Relaxed structures from a DFT study of a single Rh adatom on one layer of pseudomorphic Ru on Rh(111)

They can include metastable forms and reference structures, such as a clean host or a free molecule. Learned potentials proposed many of the starting structures, and made any amorphous part.

A clean slab (Rh48Ru16, net moment 3.3 μB), relaxed in r2SCAN+rVV10 with the first 32 atoms held:
64
Lattice="10.7147 0 0 5.3573 9.2792 0 0 0 22.1" pbc="T T F"
Rh 1.339 0.773 2
Rh 4.018 0.773 2
Rh 6.697 0.773 2
Rh 9.375 0.773 2
Rh 2.679 3.093 2
Rh 5.357 3.093 2
Rh 8.036 3.093 2
Rh 10.715 3.093 2
Rh 4.018 5.413 2
Rh 6.697 5.413 2
Rh 9.375 5.413 2
Rh 12.054 5.413 2
Rh 5.357 7.733 2
Rh 8.036 7.733 2
Rh 10.715 7.733 2
Rh 13.393 7.733 2
Rh 2.679 1.546 4.187
Rh 5.357 1.546 4.187
Rh 8.036 1.546 4.187
Rh 10.715 1.546 4.187
Rh 4.018 3.866 4.187
Rh 6.697 3.866 4.187
Rh 9.375 3.866 4.187
Rh 12.054 3.866 4.187
Rh 5.357 6.186 4.187
Rh 8.036 6.186 4.187
Rh 10.715 6.186 4.187
Rh 13.393 6.186 4.187
Rh 6.697 8.506 4.187
Rh 9.375 8.506 4.187
Rh 12.054 8.506 4.187
Rh 14.733 8.506 4.187
Rh 0 0 6.394
Rh 2.679 0 6.394
Rh 5.357 0 6.394
Rh 8.036 0 6.394
Rh 1.339 2.32 6.394
Rh 4.018 2.32 6.394
Rh 6.697 2.32 6.394
Rh 9.375 2.32 6.394
Rh 2.679 4.639 6.394
Rh 5.357 4.639 6.394
Rh 8.036 4.639 6.394
Rh 10.715 4.639 6.394
Rh 4.018 6.959 6.394
Rh 6.697 6.959 6.394
Rh 9.375 6.959 6.394
Rh 12.054 6.959 6.394
Ru 1.339 0.773 8.49
Ru 4.018 0.773 8.49
Ru 6.697 0.773 8.49
Ru 9.375 0.773 8.49
Ru 2.679 3.093 8.49
Ru 5.357 3.093 8.49
Ru 8.036 3.093 8.49
Ru 10.715 3.093 8.49
Ru 4.018 5.413 8.49
Ru 6.697 5.413 8.49
Ru 9.375 5.413 8.49
Ru 12.054 5.413 8.49
Ru 5.357 7.733 8.49
Ru 8.036 7.733 8.49
Ru 10.715 7.733 8.49
Ru 13.393 7.733 8.49

A clean slab (Rh48Ru16), relaxed in PBEsol with the first 32 atoms held:
64
Lattice="10.692 0 0 5.346 9.2596 0 0 0 22.0534" pbc="T T F"
Rh 1.337 0.771 1.996
Rh 4.01 0.771 1.996
Rh 6.683 0.771 1.996
Rh 9.355 0.771 1.996
Rh 2.673 3.086 1.996
Rh 5.346 3.086 1.996
Rh 8.019 3.086 1.996
Rh 10.692 3.086 1.996
Rh 4.01 5.401 1.996
Rh 6.683 5.401 1.996
Rh 9.355 5.401 1.996
Rh 12.028 5.401 1.996
Rh 5.346 7.716 1.996
Rh 8.019 7.716 1.996
Rh 10.692 7.716 1.996
Rh 13.365 7.716 1.996
Rh 2.673 1.543 4.178
Rh 5.346 1.543 4.178
Rh 8.019 1.543 4.178
Rh 10.692 1.543 4.178
Rh 4.01 3.858 4.178
Rh 6.683 3.858 4.178
Rh 9.355 3.858 4.178
Rh 12.028 3.858 4.178
Rh 5.346 6.173 4.178
Rh 8.019 6.173 4.178
Rh 10.692 6.173 4.178
Rh 13.365 6.173 4.178
Rh 6.683 8.488 4.178
Rh 9.355 8.488 4.178
Rh 12.028 8.488 4.178
Rh 14.701 8.488 4.178
Rh 0 0 6.377
Rh 2.673 0 6.377
Rh 5.346 0 6.377
Rh 8.019 0 6.377
Rh 1.337 2.315 6.377
Rh 4.01 2.315 6.377
Rh 6.683 2.315 6.377
Rh 9.356 2.315 6.377
Rh 2.673 4.63 6.377
Rh 5.346 4.63 6.377
Rh 8.019 4.63 6.377
Rh 10.692 4.63 6.377
Rh 4.01 6.945 6.377
Rh 6.683 6.945 6.377
Rh 9.356 6.945 6.377
Rh 12.028 6.945 6.377
Ru 1.337 0.771 8.47
Ru 4.01 0.771 8.47
Ru 6.683 0.771 8.47
Ru 9.355 0.771 8.47
Ru 2.673 3.086 8.47
Ru 5.346 3.086 8.47
Ru 8.019 3.086 8.47
Ru 10.692 3.086 8.47
Ru 4.01 5.401 8.47
Ru 6.683 5.401 8.47
Ru 9.355 5.401 8.47
Ru 12.028 5.401 8.47
Ru 5.346 7.716 8.47
Ru 8.019 7.716 8.47
Ru 10.692 7.716 8.47
Ru 13.365 7.716 8.47

A clean slab (Rh48Ru16), relaxed in RPBE with the first 32 atoms held:
64
Lattice="10.9002 0 0 5.4501 9.4399 0 0 0 22.4828" pbc="T T F"
Rh 1.363 0.787 2.035
Rh 4.088 0.787 2.035
Rh 6.813 0.787 2.035
Rh 9.538 0.787 2.035
Rh 2.725 3.147 2.035
Rh 5.45 3.147 2.035
Rh 8.175 3.147 2.035
Rh 10.9 3.147 2.035
Rh 4.088 5.507 2.035
Rh 6.813 5.507 2.035
Rh 9.538 5.507 2.035
Rh 12.263 5.507 2.035
Rh 5.45 7.867 2.035
Rh 8.175 7.867 2.035
Rh 10.9 7.867 2.035
Rh 13.625 7.867 2.035
Rh 2.725 1.573 4.26
Rh 5.45 1.573 4.26
Rh 8.175 1.573 4.26
Rh 10.9 1.573 4.26
Rh 4.088 3.933 4.26
Rh 6.813 3.933 4.26
Rh 9.538 3.933 4.26
Rh 12.263 3.933 4.26
Rh 5.45 6.293 4.26
Rh 8.175 6.293 4.26
Rh 10.9 6.293 4.26
Rh 13.625 6.293 4.26
Rh 6.813 8.653 4.26
Rh 9.538 8.653 4.26
Rh 12.263 8.653 4.26
Rh 14.988 8.653 4.26
Rh 0 0 6.503
Rh 2.725 0 6.503
Rh 5.45 0 6.503
Rh 8.175 0 6.503
Rh 1.363 2.36 6.503
Rh 4.088 2.36 6.503
Rh 6.813 2.36 6.503
Rh 9.538 2.36 6.503
Rh 2.725 4.72 6.503
Rh 5.45 4.72 6.503
Rh 8.175 4.72 6.503
Rh 10.9 4.72 6.503
Rh 4.088 7.08 6.503
Rh 6.813 7.08 6.503
Rh 9.538 7.08 6.503
Rh 12.263 7.08 6.503
Ru 1.363 0.787 8.626
Ru 4.088 0.787 8.626
Ru 6.813 0.787 8.626
Ru 9.538 0.787 8.626
Ru 2.725 3.147 8.626
Ru 5.45 3.147 8.626
Ru 8.175 3.147 8.626
Ru 10.9 3.147 8.626
Ru 4.088 5.507 8.626
Ru 6.813 5.507 8.626
Ru 9.538 5.507 8.626
Ru 12.263 5.507 8.626
Ru 5.45 7.867 8.626
Ru 8.175 7.867 8.626
Ru 10.9 7.867 8.626
Ru 13.625 7.867 8.626
